Relaxed structures: BaMgPH

In BaMgPH, a fraction x of the Ba atoms was replaced by Ca. Every composition used one cell of 16 atoms with 4 of these sites, and the atoms and the lattice relaxed.

Ba3CaMg4P4H4 (I4mm), relaxed in PBEsol (VASP):
{"group": "I4mm", "cell": {"a": 6.016, "c": 17.836}, "sites": [["Ba", "2a", 0, 0, 0.4201], ["Ba", "4b", 0, 0.5, 0.0775], ["Ca", "2a", 0, 0, 0.9289], ["H", "8c", 0.2326, 0.2326, 0.9945], ["Mg", "8c", 0.2495, 0.2495, 0.7524], ["P", "2a", 0, 0, 0.1701], ["P", "2a", 0, 0, 0.6674], ["P", "4b", 0, 0.5, 0.3354]]}

Ba3CaMg4P4H4 (I4mm), relaxed in r2SCAN (VASP):
{"group": "I4mm", "cell": {"a": 6.046, "c": 18.38}, "sites": [["Ba", "2a", 0, 0, 0.4186], ["Ba", "4b", 0, 0.5, 0.0785], ["Ca", "2a", 0, 0, 0.9295], ["H", "8c", 0.2334, 0.2334, 0.9946], ["Mg", "8c", 0.2493, 0.2493, 0.7523], ["P", "2a", 0, 0, 0.1735], ["P", "2a", 0, 0, 0.671], ["P", "4b", 0, 0.5, 0.3313]]}

BaCaMg2P2H2 (Imma), relaxed in PBEsol (VASP):
{"group": "Imma", "cell": {"a": 5.929, "b": 6.002, "c": 17.117}, "sites": [["Ba", "4e", 0, 0.25, 0.1745], ["Ca", "4e", 0, 0.25, 0.6827], ["H", "8g", 0.25, 0.033, 0.75], ["Mg", "8f", 0.2493, 0, 0.5], ["P", "4e", 0, 0.25, 0.4108], ["P", "4e", 0, 0.25, 0.9136]]}

BaCaMg2P2H2 (Imma), relaxed in r2SCAN (VASP):
{"group": "Imma", "cell": {"a": 5.951, "b": 6.019, "c": 17.736}, "sites": [["Ba", "4e", 0, 0.25, 0.1722], ["Ca", "4e", 0, 0.25, 0.6823], ["H", "8g", 0.25, 0.0313, 0.75], ["Mg", "8f", 0.249, 0, 0.5], ["P", "4e", 0, 0.25, 0.4153], ["P", "4e", 0, 0.25, 0.9178]]}

BaCa3Mg4P4H4 (I4mm), relaxed in PBEsol (VASP):
{"group": "I4mm", "cell": {"a": 5.853, "c": 16.807}, "sites": [["Ba", "2a", 0, 0, 0.0736], ["Ca", "2a", 0, 0, 0.5641], ["Ca", "4b", 0, 0.5, 0.4296], ["H", "8c", 0.2346, 0.2346, 0.4942], ["Mg", "8c", 0.2497, 0.2497, 0.7531], ["P", "2a", 0, 0, 0.3434], ["P", "2a", 0, 0, 0.8464], ["P", "4b", 0, 0.5, 0.1621]]}

CaMgPH (P4/nmm), relaxed in PBEsol (VASP):
{"group": "P4/nmm", "origin": 2, "cell": {"a": 4.067, "c": 8.149}, "sites": [["Ca", "2c", 0.25, 0.25, 0.6332], ["H", "2b", 0.25, 0.75, 0.5], ["Mg", "2a", 0.25, 0.75, 0], ["P", "2c", 0.25, 0.25, 0.1923]]}

CaMgPH (P4/nmm), relaxed in r2SCAN (VASP):
{"group": "P4/nmm", "origin": 2, "cell": {"a": 4.078, "c": 8.412}, "sites": [["Ca", "2c", 0.25, 0.25, 0.6365], ["H", "2b", 0.25, 0.75, 0.5], ["Mg", "2a", 0.25, 0.75, 0], ["P", "2c", 0.25, 0.25, 0.1834]]}
